Relaxed structures: Fm-3m SrS(100) on P63/mmc LaSeF(10-10)

2 cells of SrS(100) on 1 of LaSeF(10-10), with [011] along [1-210]; the film is strained by −1.3% and −3.8% in the plane and +1.0% along its normal. The learned potential PET-MAD placed the film on the substrate, for up to three pairs of terminations. DFT then relaxed up to 6 Å on each side of the interface, with the rest of the substrate held and the rest of the film rigid, and the same atoms of each slab alone.

The interface (10 F, 10 La, 12 S, 10 Se and 12 Sr atoms), relaxed in r2SCAN+rVV10:
54
Lattice="4.2054 0 0 0 8.193 0 0 0 50.4" pbc="T T F"
F 0 2.047 7.064
La 2.102 2.048 8.275
Se 0.001 4.127 9.431
Se 0 8.161 9.431
F 2.104 2.046 10.634
La 2.102 6.142 10.625
La 0.001 2.049 11.842
F 0.001 6.142 11.867
Se 2.099 4.101 13.066
Se 2.099 8.185 13.065
F 0 2.048 14.28
La 0 6.145 14.28
La 2.103 2.048 15.494
F 2.103 6.145 15.494
Se 0 0 16.708
Se 0 4.096 16.708
F 2.103 2.048 17.922
La 2.103 6.145 17.922
La 0 2.048 19.136
F 0 6.145 19.136
Se 2.103 0.01 20.341
Se 2.103 4.102 20.367
F 0.001 1.966 21.559
La 0.001 6.167 21.563
La 2.103 2.075 22.792
F 2.104 6.3 22.778
Se 0.001 4.087 23.85
Se 0.002 0.178 24.286
La 2.106 6.162 25.159
F 0.004 5.845 26.202
Sr 0.004 1.111 27.824
S 2.107 3.164 28.085
S 2.107 7.236 28.082
Sr 0.004 5.137 28.418
S 0.005 1.093 31.099
Sr 2.107 3.103 31.17
Sr 2.107 7.275 31.168
S 0.005 5.196 31.285
Sr 0.005 1.096 34.217
S 2.108 3.144 34.217
Sr 0.005 5.193 34.217
S 2.108 7.241 34.217
S 0.005 1.096 37.26
Sr 2.108 3.144 37.26
S 0.005 5.193 37.26
Sr 2.108 7.241 37.26
Sr 0.008 1.1 40.305
S 2.111 3.15 40.287
Sr 0.008 5.196 40.305
S 2.111 7.246 40.287
S 0.009 1.101 43.317
Sr 2.112 3.148 43.275
S 0.009 5.197 43.317
Sr 2.112 7.245 43.275

The strained slab of Fm-3m SrS(100) alone (12 S and 12 Sr atoms), relaxed in r2SCAN+rVV10:
24
Lattice="4.2054 0 0 0 8.193 0 0 0 28.8" pbc="T T F"
S 2.114 3.141 6.822
S 2.114 7.237 6.822
Sr 0.012 1.092 6.866
Sr 0.012 5.189 6.866
Sr 2.111 3.139 9.834
Sr 2.111 7.236 9.834
S 0.008 1.093 9.852
S 0.008 5.189 9.852
Sr 0.008 1.089 12.878
S 2.11 3.138 12.878
Sr 0.008 5.186 12.878
S 2.11 7.234 12.878
S 0.008 1.089 15.921
Sr 2.11 3.138 15.921
S 0.008 5.186 15.921
Sr 2.11 7.234 15.921
S 2.114 3.143 18.947
S 2.114 7.239 18.947
Sr 0.011 1.093 18.965
Sr 0.011 5.189 18.965
Sr 2.115 3.141 21.935
Sr 2.115 7.238 21.935
S 0.012 1.094 21.978
S 0.012 5.191 21.978
